Relaxed structures: P-6m2 MoP(10-10) on Cmcm Fe3Al2Si4(021)

8 cells of MoP(10-10) on 2 of Fe3Al2Si4(021), with [2-423] along [100]; the film is strained by +2.6% and +0.1% in the plane and −0.8% along its normal. The learned potential PET-MAD placed the film on the substrate, for up to three pairs of terminations. DFT then relaxed up to 6 Å on each side of the interface, with the rest of the substrate held and the rest of the film rigid, and the same atoms of each slab alone.

The slab of Cmcm Fe3Al2Si4(021) alone (24 Al, 36 Fe and 48 Si atoms), relaxed in r2SCAN+rVV10:
108
Lattice="-7.2413 0 0 1.8103 -11.6556 0 0 0 28.8" pbc="T T F"
Si -5.434 -8.128 6.795
Si -1.813 -8.128 6.795
Si -5.433 -11.537 7.087
Si -1.813 -11.537 7.087
Fe -3.623 -9.536 7.332
Fe -0.002 -9.536 7.332
Fe -5.434 -6.072 8.063
Fe -1.813 -6.072 8.063
Si -3.623 -7.459 8.277
Si -0.003 -7.459 8.277
Si -3.621 -4.685 8.457
Si 0 -4.685 8.457
Fe -5.435 -0.023 8.53
Fe -1.814 -0.023 8.53
Al -5.432 -2.628 8.685
Al -1.811 -2.628 8.685
Si -5.432 -9.927 8.787
Si -1.811 -9.927 8.787
Si -3.622 -1.059 9.54
Si -0.001 -1.059 9.54
Fe -3.62 -9.339 9.975
Fe 0.001 -9.339 9.975
Al -5.432 -7.533 10.111
Al -1.811 -7.533 10.111
Al -5.431 -4.958 10.231
Al -1.81 -4.958 10.231
Fe -3.621 -3.253 10.378
Fe 0 -3.253 10.378
Si -3.621 -11.57 10.837
Si 0 -11.57 10.837
Si -5.43 -2.539 11.549
Si -1.81 -2.539 11.549
Al -5.431 -9.965 11.597
Al -1.81 -9.965 11.597
Si -3.62 -8.109 11.925
Si 0 -8.109 11.925
Fe -3.622 -0.907 11.869
Fe -0.001 -0.907 11.869
Si -3.62 -5.047 11.969
Si 0.001 -5.047 11.969
Fe -5.431 -6.415 12.356
Fe -1.81 -6.415 12.356
Fe -3.621 -3.012 13.129
Fe 0 -3.012 13.129
Si -5.431 -4.393 13.529
Si -1.81 -4.393 13.529
Fe -5.431 -8.529 13.641
Fe -1.81 -8.529 13.641
Si -5.431 -1.302 13.561
Si -1.81 -1.302 13.561
Al -5.431 -11.114 13.905
Al -1.81 -11.114 13.905
Si -3.621 -6.896 13.946
Si 0 -6.896 13.946
Si -3.621 -9.521 14.682
Si 0 -9.521 14.682
Fe -5.431 -6.195 15.1
Fe -1.81 -6.195 15.1
Al -3.621 -4.438 15.301
Al 0 -4.438 15.301
Al -3.621 -1.847 15.356
Al 0 -1.847 15.356
Fe -5.431 -0.09 15.557
Fe -1.81 -0.09 15.557
Si -5.431 -8.419 15.976
Si -1.81 -8.419 15.976
Si -5.431 -11.015 16.743
Si -1.81 -11.015 16.743
Al -3.62 -6.837 16.773
Al 0 -6.838 16.774
Fe -3.62 -9.415 16.993
Fe 0.001 -9.415 16.994
Si -5.431 -4.988 17.089
Si -1.81 -4.988 17.089
Si -5.431 -1.869 17.149
Si -1.81 -1.869 17.149
Fe -3.62 -3.256 17.517
Fe 0 -3.256 17.517
Fe -3.623 -11.523 18.299
Fe -0.002 -11.522 18.301
Fe -3.621 -5.394 18.801
Fe 0 -5.394 18.8
Si -3.622 -1.258 18.77
Si 0 -1.258 18.77
Si -5.431 -9.949 18.879
Si -1.814 -9.949 18.879
Al -3.622 -8.042 19.052
Al -0.001 -8.046 19.055
Si -5.431 -3.744 19.065
Si -1.811 -3.744 19.065
Si -5.431 -6.405 19.8
Si -1.812 -6.405 19.8
Fe -3.622 -3.076 20.239
Fe -0.001 -3.076 20.238
Al -5.432 -1.283 20.599
Al -1.811 -1.282 20.596
Fe -5.426 -8.559 20.683
Fe -1.82 -8.559 20.683
Al -3.623 -10.331 20.783
Al -0.002 -10.324 20.782
Si -3.621 -5.277 21.163
Si 0 -5.276 21.157
Si -3.622 -7.776 21.8
Si -0.001 -7.792 21.783
Al -5.431 -3.721 21.797
Al -1.809 -3.72 21.796
Fe -5.436 -6.337 22.043
Fe -1.806 -6.337 22.043
